Relaxed structures from a DFT study of interstitial Fe at the perfect screw dislocation in Si (Fd-3m)

They can include metastable forms and reference structures, such as a clean host or a free molecule. Learned potentials proposed many of the starting structures, and made any amorphous part.

The defect in the dipole's cell (FeSi576, net moment 2 μB), relaxed in r2SCAN:
577
Lattice="20.3435 -18.8596 1.9249 19.8426 18.8596 -1.9245 0 0 15.3992" pbc="T T T"
Si 28.892 9.815 -0.957
Si 13.285 8.965 -0.685
Si 26.657 9.076 -0.734
Si 13.28 6.61 -0.623
Si 24.412 13.009 -0.574
Si 17.763 5.878 -0.46
Si 24.438 5.934 -0.534
Si 19.982 6.684 -0.451
Si 19.974 9.04 -0.492
Si 15.505 9.773 -0.549
Si 22.195 9.846 -0.535
Si 15.505 12.13 -0.515
Si 22.189 12.205 -0.483
Si 17.723 12.934 -0.441
Si 17.791 3.524 -0.323
Si 17.701 15.289 -0.31
Si 19.912 16.105 -0.289
Si 13.57 -0.453 0.048
Si 15.734 0.365 -0.031
Si 39.061 0.387 0.011
Si 19.85 18.457 -0.043
Si 5.596 0.441 0.081
Si 28.769 0.521 0.28
Si 24.619 -3.51 0.365
Si 13.503 -2.812 0.358
Si 5.486 2.786 0.359
Si 34.525 3.47 0.389
Si 26.891 -2.716 0.535
Si 32.306 2.647 0.511
Si 11.319 -3.702 0.643
Si 7.718 3.508 0.609
Si 11.308 -6.021 0.718
Si 7.711 5.883 0.706
Si 30.019 6.674 0.845
Si 29.146 -9.037 0.926
Si 29.148 -6.674 0.856
Si 30.024 9.032 0.92
Si 9.056 -6.686 1.043
Si 9.928 9.013 0.978
Si 9.927 6.65 1.054
Si 31.362 -5.903 1.194
Si 27.77 3.698 1.242
Si 27.767 6.016 1.169
Si 12.163 9.76 1.197
Si 25.546 9.85 1.24
Si 31.355 -3.528 1.293
Si 14.409 5.845 1.348
Si 25.545 12.214 1.301
Si 6.763 -2.664 1.379
Si 12.204 2.678 1.35
Si 16.632 6.646 1.44
Si 23.322 6.71 1.404
Si 16.626 9.003 1.392
Si 23.318 9.067 1.373
Si 18.847 9.807 1.433
Si 14.382 12.912 1.398
Si 4.545 -3.487 1.501
Si 33.585 -2.803 1.537
Si 25.572 2.858 1.537
Si 14.425 3.487 1.492
Si 21.104 5.903 1.48
Si 18.839 12.162 1.478
Si 21.056 12.969 1.466
Si 10.285 -0.55 1.602
Si 18.915 2.738 1.636
Si 21.127 3.546 1.61
Si 21.028 15.323 1.607
Si 33.472 -0.458 1.813
Si 25.48 0.523 1.764
Si 23.325 -0.364 1.875
Si 2.197 0.417 1.908
Si 12.404 0.353 1.882
Si 18.988 0.387 1.899
Si 35.697 0.359 1.912
Si 16.782 -0.43 1.952
Si 6.675 -0.339 2.028
Fe 25.529 -1.774 2.126
Si 19.157 -16.121 2.181
Si 21.369 -15.305 2.203
Si 21.233 -3.543 2.214
Si 16.83 -2.782 2.184
Si 23.432 -2.751 2.229
Si 21.348 -12.95 2.333
Si 19.088 -6.7 2.338
Si 14.619 -3.589 2.288
Si 35.655 2.704 2.265
Si 4.361 3.575 2.285
Si 16.882 -12.22 2.372
Si 23.567 -12.147 2.409
Si 16.876 -9.862 2.423
Si 23.567 -9.79 2.442
Si 19.098 -9.057 2.381
Si 14.633 -5.943 2.419
Si 21.31 -5.899 2.352
Si 14.658 -13.026 2.463
Si 25.797 -6.634 2.518
Si 10.154 -2.774 2.51
Si 12.416 -9.089 2.622
Si 25.788 -8.988 2.581
Si 12.418 -6.741 2.629
Si 28.066 -3.513 2.604
Si 31.153 3.477 2.555
Si 28.032 -5.876 2.725
Si 8.813 2.867 2.656
Si 31.152 5.843 2.694
Si 28.778 0.554 2.791
Si 8.71 0.561 2.932
Si 28.894 9.829 2.9
Si 7.935 -5.867 3.035
Si 11.06 5.848 3.047
Si 32.511 -6.749 3.116
Si 28.906 2.858 3.083
Si 26.663 9.075 3.145
Si 7.946 -3.498 3.154
Si 30.259 -2.77 3.241
Si 11.061 3.482 3.184
Si 13.284 6.635 3.233
Si 26.662 6.717 3.157
Si 13.278 8.997 3.171
Si 24.436 5.94 3.329
Si 15.505 9.781 3.302
Si 22.192 9.839 3.313
Si 15.498 12.137 3.335
Si 24.409 12.999 3.265
Si 17.756 5.87 3.387
Si 19.976 6.677 3.395
Si 19.971 9.034 3.355
Si 22.187 12.196 3.364
Si 17.717 12.941 3.411
Si 34.714 -3.591 3.454
Si 3.394 -2.718 3.484
Si 15.563 2.699 3.473
Si 17.779 3.513 3.523
Si 24.445 3.587 3.467
Si 17.694 15.298 3.544
Si 36.926 -2.785 3.555
Si 22.242 2.76 3.556
Si 19.905 16.109 3.566
Si 26.774 -0.399 3.716
Si 3.241 -0.378 3.822
Si 36.873 -0.431 3.785
Si 15.605 0.356 3.827
Si 22.302 0.407 3.815
Si 39.08 0.385 3.836
Si 19.831 18.459 3.831
Si 13.38 -0.459 3.929
Si 20.105 -0.398 3.852
Si 5.406 0.436 3.9
Si 32.489 0.356 3.858
Si 22.494 -16.093 4.101
Si 18.03 -15.344 4.139
Si 17.943 -3.569 4.128
Si 20.149 -2.747 4.117
Si 30.366 -0.544 4.135
Si 24.676 -3.48 4.233
Si 13.49 -2.804 4.207
Si 5.473 2.795 4.211
Si 18.008 -12.987 4.276
Si 24.688 -12.931 4.337
Si 20.229 -12.178 4.267
Si 20.224 -9.819 4.308
Si 15.756 -6.727 4.332
Si 22.449 -6.652 4.301
Si 17.974 -5.924 4.257
Si 34.519 3.487 4.251
Si 13.538 -12.244 4.434
Si 15.757 -9.084 4.364
Si 22.448 -9.013 4.352
Si 24.676 -5.844 4.392
Si 26.905 -2.687 4.41
Si 32.297 2.68 4.391
Si 26.911 -12.152 4.509
Si 13.539 -9.89 4.5
Si 26.913 -9.798 4.523
Si 11.258 -3.527 4.457
Si 7.658 3.684 4.496
Si 11.267 -5.901 4.554
Si 7.671 6.003 4.572
Si 29.153 -6.695 4.71
Si 30.019 6.649 4.686
Si 29.144 -9.051 4.775
Si 9.932 9.021 4.831
Si 30.02 9.013 4.763
Si 9.051 -6.668 4.902
Si 9.924 6.664 4.9
Si 31.403 -6.022 5.027
Si 27.804 5.881 5.032
Si 31.419 -3.702 5.107
Si 27.811 3.505 5.127
Si 12.161 9.776 5.074
Si 25.531 9.873 5.088
Si 6.772 -2.697 5.199
Si 12.213 2.648 5.228
Si 14.409 5.832 5.195
Si 16.627 9.001 5.24
Si 23.312 9.07 5.225
Si 25.531 12.227 5.155
Si 4.551 -3.503 5.339
Si 14.433 3.47 5.346
Si 21.097 5.905 5.328
Si 16.631 6.641 5.29
Si 23.313 6.714 5.257
Si 18.849 9.806 5.281
Si 18.843 12.164 5.324
Si 14.384 12.914 5.258
Si 21.063 12.973 5.313
Si 33.601 -2.812 5.385
Si 25.583 2.774 5.375
Si 8.69 0.531 5.452
Si 18.904 2.738 5.482
Si 21.116 3.549 5.456
Si 21.039 15.329 5.452
Si 25.682 0.423 5.641
Si 33.659 -0.453 5.69
Si 6.571 -0.372 5.733
Si 23.459 -0.375 5.75
Si 18.968 0.387 5.724
Si 16.779 -0.434 5.754
Si 2.195 0.415 5.807
Si 35.825 0.361 5.768
Si 12.3 0.323 5.875
Si 19.165 -16.124 6.025
Si 21.377 -15.314 6.048
Si 16.819 -2.784 6.027
Si 14.611 -3.595 6.135
Si 21.299 -3.53 6.058
Si 23.519 -2.714 6.095
Si 35.675 2.701 6.106
Si 4.357 3.574 6.141
Si 21.354 -12.958 6.181
Si 16.883 -12.212 6.225
Si 19.101 -9.05 6.233
Si 19.096 -6.693 6.191
Si 21.317 -5.886 6.201
Si 14.662 -13.015 6.324
Si 23.573 -12.155 6.259
Si 16.879 -9.855 6.275
Si 23.567 -9.799 6.291
Si 14.631 -5.95 6.26
Si 12.407 -9.091 6.443
Si 25.794 -9.017 6.425
Si 12.408 -6.734 6.431
Si 25.791 -6.655 6.361
Si 28.034 -3.532 6.448
Si 8.822 2.753 6.363
Si 31.123 3.481 6.435
Si 10.163 -2.884 6.503
Si 28.021 -5.89 6.57
Si 31.135 5.85 6.553
Si 30.356 -0.581 6.658
Si 28.891 9.813 6.743
Si 10.266 -0.579 6.78
Si 7.918 -5.863 6.894
Si 11.043 5.844 6.89
Si 32.505 -6.729 7.014
Si 7.916 -3.497 7.033
Si 30.27 -2.888 6.953
Si 11.03 3.476 7.006
Si 26.653 6.724 6.956
Si 13.285 8.965 7.015
Si 26.656 9.073 6.965
Si 28.915 2.755 7.075
Si 13.28 6.609 7.077
Si 24.412 13.01 7.126
Si 17.762 5.878 7.239
Si 24.439 5.923 7.164
Si 19.981 6.683 7.247
Si 19.973 9.04 7.207
Si 15.505 9.773 7.151
Si 22.194 9.848 7.165
Si 15.504 12.131 7.185
Si 22.188 12.206 7.217
Si 34.711 -3.592 7.311
Si 3.414 -2.72 7.326
Si 15.579 2.706 7.332
Si 24.452 3.566 7.292
Si 17.723 12.934 7.258
Si 36.92 -2.783 7.417
Si 22.238 2.765 7.395
Si 17.789 3.524 7.378
Si 17.701 15.289 7.391
Si 19.912 16.106 7.411
Si 32.391 0.321 7.563
Si 22.283 0.412 7.624
Si 13.569 -0.453 7.746
Si 3.371 -0.376 7.68
Si 20.078 -0.403 7.679
Si 26.663 -0.375 7.694
Si 36.871 -0.433 7.683
Si 15.733 0.364 7.667
Si 39.06 0.387 7.71
Si 19.85 18.457 7.656
Si 5.596 0.441 7.781
Si 20.158 -2.753 7.944
Si 22.489 -16.091 7.962
Si 18.041 -15.339 7.984
Si 17.945 -3.565 7.969
Si 28.78 0.531 7.983
Si 18.014 -12.985 8.123
Si 20.232 -12.179 8.113
Si 22.44 -6.662 8.15
Si 17.967 -5.921 8.105
Si 24.647 -3.505 8.087
Si 13.501 -2.812 8.058
Si 5.486 2.786 8.059
Si 34.525 3.47 8.089
Si 24.69 -12.93 8.196
Si 20.224 -9.823 8.156
Si 15.753 -9.082 8.215
Si 22.445 -9.019 8.199
Si 15.747 -6.725 8.182
Si 24.663 -5.862 8.243
Si 26.868 -2.697 8.25
Si 32.306 2.646 8.211
Si 13.525 -12.231 8.287
Si 13.524 -9.866 8.348
Si 11.317 -3.703 8.342
Si 7.718 3.508 8.309
Si 26.905 -12.13 8.408
Si 26.91 -9.78 8.401
Si 11.307 -6.022 8.417
Si 7.711 5.883 8.406
Si 30.015 6.669 8.545
Si 29.148 -9.044 8.63
Si 29.152 -6.683 8.559
Si 30.022 9.028 8.619
Si 9.055 -6.687 8.743
Si 9.928 9.011 8.681
Si 9.927 6.648 8.756
Si 31.364 -5.904 8.894
Si 27.75 3.684 8.942
Si 27.763 6.003 8.868
Si 12.163 9.759 8.897
Si 25.546 9.849 8.938
Si 31.361 -3.529 8.995
Si 14.41 5.845 9.048
Si 25.545 12.214 9.001
Si 6.763 -2.664 9.078
Si 12.204 2.677 9.051
Si 16.632 6.647 9.139
Si 23.323 6.708 9.099
Si 16.626 9.003 9.092
Si 23.318 9.066 9.071
Si 18.846 9.807 9.132
Si 14.382 12.912 9.099
Si 4.544 -3.486 9.201
Si 33.589 -2.803 9.24
Si 25.565 2.793 9.225
Si 14.424 3.487 9.192
Si 21.103 5.905 9.178
Si 18.839 12.163 9.177
Si 21.056 12.97 9.166
Si 10.284 -0.55 9.301
Si 18.914 2.737 9.334
Si 21.125 3.549 9.307
Si 21.028 15.323 9.307
Si 33.473 -0.458 9.511
Si 25.498 0.434 9.526
Si 23.333 -0.382 9.604
Si 2.197 0.417 9.607
Si 12.404 0.353 9.581
Si 18.984 0.386 9.597
Si 35.698 0.359 9.611
Si 16.778 -0.431 9.65
Si 6.675 -0.339 9.728
Si 19.158 -16.121 9.88
Si 21.369 -15.305 9.902
Si 21.278 -3.539 9.905
Si 16.831 -2.784 9.88
Si 23.488 -2.724 9.945
Si 21.348 -12.95 10.033
Si 19.089 -6.7 10.037
Si 21.308 -5.893 10.048
Si 14.619 -3.59 9.986
Si 35.655 2.703 9.964
Si 4.361 3.575 9.985
Si 16.881 -12.22 10.072
Si 23.566 -12.147 10.109
Si 16.876 -9.862 10.123
Si 23.566 -9.789 10.142
Si 19.097 -9.057 10.081
Si 14.632 -5.944 10.118
Si 14.658 -13.026 10.162
Si 25.791 -6.627 10.217
Si 10.153 -2.774 10.21
Si 12.414 -9.091 10.321
Si 25.786 -8.983 10.28
Si 12.418 -6.743 10.329
Si 28.039 -3.495 10.296
Si 31.153 3.48 10.255
Si 28.028 -5.864 10.414
Si 8.813 2.867 10.356
Si 31.152 5.845 10.394
Si 28.801 0.558 10.504
Si 8.71 0.561 10.631
Si 28.893 9.828 10.599
Si 7.935 -5.868 10.735
Si 11.06 5.847 10.748
Si 32.511 -6.75 10.817
Si 28.905 2.864 10.781
Si 26.663 9.074 10.843
Si 7.946 -3.498 10.854
Si 30.249 -2.773 10.935
Si 11.062 3.481 10.884
Si 13.284 6.634 10.933
Si 26.661 6.716 10.854
Si 13.279 8.997 10.872
Si 24.437 5.936 11.022
Si 15.505 9.781 11.002
Si 22.192 9.839 11.011
Si 15.499 12.137 11.035
Si 24.409 12.999 10.965
Si 24.451 3.583 11.145
Si 17.757 5.87 11.086
Si 19.976 6.679 11.092
Si 19.971 9.035 11.054
Si 22.188 12.196 11.063
Si 17.717 12.941 11.111
Si 34.715 -3.591 11.156
Si 3.395 -2.717 11.184
Si 15.564 2.698 11.173
Si 17.78 3.514 11.222
Si 17.695 15.297 11.245
Si 36.926 -2.785 11.257
Si 22.242 2.771 11.253
Si 19.905 16.109 11.266
Si 26.764 -0.338 11.4
Si 3.241 -0.377 11.522
Si 20.096 -0.401 11.55
Si 36.874 -0.431 11.485
Si 15.603 0.356 11.525
Si 22.284 0.42 11.512
Si 39.081 0.385 11.535
Si 19.831 18.459 11.531
Si 13.379 -0.46 11.628
Si 5.406 0.437 11.6
Si 32.496 0.354 11.558
Si 22.495 -16.093 11.801
Si 18.03 -15.345 11.839
Si 17.948 -3.569 11.821
Si 20.157 -2.753 11.797
Si 30.377 -0.55 11.838
Si 24.631 -3.485 11.936
Si 13.49 -2.804 11.905
Si 5.473 2.795 11.911
Si 18.007 -12.988 11.976
Si 24.688 -12.93 12.037
Si 20.227 -12.18 11.967
Si 20.222 -9.822 12.008
Si 15.756 -6.727 12.031
Si 22.439 -6.657 11.999
Si 17.974 -5.924 11.956
Si 34.518 3.486 11.951
Si 13.539 -12.243 12.133
Si 15.758 -9.084 12.063
Si 22.444 -9.016 12.051
Si 24.662 -5.848 12.098
Si 26.848 -2.66 12.066
Si 32.296 2.679 12.09
Si 26.911 -12.15 12.209
Si 13.539 -9.89 12.199
Si 26.911 -9.795 12.222
Si 11.258 -3.527 12.156
Si 7.658 3.685 12.195
Si 11.267 -5.902 12.253
Si 7.671 6.004 12.271
Si 29.148 -6.685 12.404
Si 30.019 6.651 12.385
Si 29.14 -9.045 12.473
Si 9.931 9.025 12.529
Si 30.02 9.014 12.463
Si 9.051 -6.668 12.601
Si 9.923 6.666 12.598
Si 31.401 -6.023 12.727
Si 27.804 5.884 12.731
Si 31.41 -3.703 12.803
Si 27.81 3.51 12.826
Si 12.16 9.776 12.774
Si 25.532 9.874 12.787
Si 6.772 -2.696 12.899
Si 12.214 2.647 12.928
Si 14.41 5.832 12.895
Si 16.627 9 12.94
Si 23.313 9.069 12.923
Si 25.531 12.227 12.854
Si 4.551 -3.503 13.038
Si 14.434 3.469 13.045
Si 21.096 5.911 13.027
Si 16.632 6.641 12.989
Si 23.314 6.713 12.952
Si 18.85 9.806 12.981
Si 18.844 12.163 13.023
Si 14.383 12.914 12.958
Si 21.064 12.972 13.013
Si 33.596 -2.812 13.085
Si 25.575 2.794 13.068
Si 8.69 0.531 13.152
Si 18.906 2.74 13.18
Si 21.117 3.558 13.153
Si 21.04 15.329 13.152
Si 25.672 0.452 13.334
Si 33.661 -0.453 13.393
Si 6.571 -0.372 13.432
Si 23.454 -0.369 13.433
Si 18.963 0.388 13.422
Si 16.776 -0.433 13.453
Si 2.195 0.415 13.506
Si 35.827 0.361 13.469
Si 12.301 0.322 13.576
Si 19.165 -16.124 13.725
Si 21.377 -15.314 13.748
Si 16.822 -2.784 13.722
Si 14.613 -3.595 13.832
Si 21.285 -3.528 13.753
Si 23.493 -2.707 13.799
Si 35.675 2.701 13.806
Si 4.358 3.574 13.841
Si 21.354 -12.957 13.881
Si 16.883 -12.212 13.925
Si 19.1 -9.05 13.933
Si 19.095 -6.693 13.891
Si 21.315 -5.884 13.901
Si 14.661 -13.016 14.023
Si 23.573 -12.154 13.959
Si 16.878 -9.855 13.975
Si 23.566 -9.797 13.991
Si 14.632 -5.949 13.959
Si 12.408 -9.09 14.143
Si 25.793 -9.014 14.124
Si 12.409 -6.733 14.13
Si 25.785 -6.651 14.064
Si 28.017 -3.507 14.099
Si 8.822 2.754 14.062
Si 31.121 3.477 14.134
Si 10.164 -2.883 14.203
Si 28.012 -5.875 14.262
Si 31.134 5.848 14.252
Si 30.358 -0.576 14.359
Si 10.267 -0.578 14.48
Si 7.918 -5.862 14.593
Si 30.261 -2.881 14.647
Si 11.043 5.844 14.588
Si 32.504 -6.728 14.713
Si 7.916 -3.497 14.733
Si 11.03 3.477 14.705
Si 26.654 6.727 14.655
Si 28.91 2.749 14.772
Si 34.709 -3.592 15.009
Si 3.414 -2.72 15.025
Si 15.581 2.706 15.032
Si 24.447 3.58 14.987
Si 36.919 -2.783 15.116
Si 22.236 2.773 15.091
Si 32.393 0.321 15.265
Si 22.284 0.422 15.303
Si 3.371 -0.376 15.38
Si 20.078 -0.395 15.374
Si 26.648 -0.368 15.356
Si 36.871 -0.433 15.384
Si 20.149 -2.745 15.636
Si 22.489 -16.091 15.662
Si 18.041 -15.339 15.684
Si 17.939 -3.563 15.669
Si 18.014 -12.985 15.823
Si 20.232 -12.179 15.813
Si 22.443 -6.661 15.849
Si 17.967 -5.92 15.804
Si 24.69 -12.929 15.896
Si 20.224 -9.823 15.856
Si 15.752 -9.082 15.914
Si 22.444 -9.018 15.9
Si 15.747 -6.725 15.882
Si 13.524 -12.232 15.987
Si 13.524 -9.867 16.047
Si 24.665 -5.862 15.953
Si 26.906 -12.13 16.106
Si 26.91 -9.779 16.098
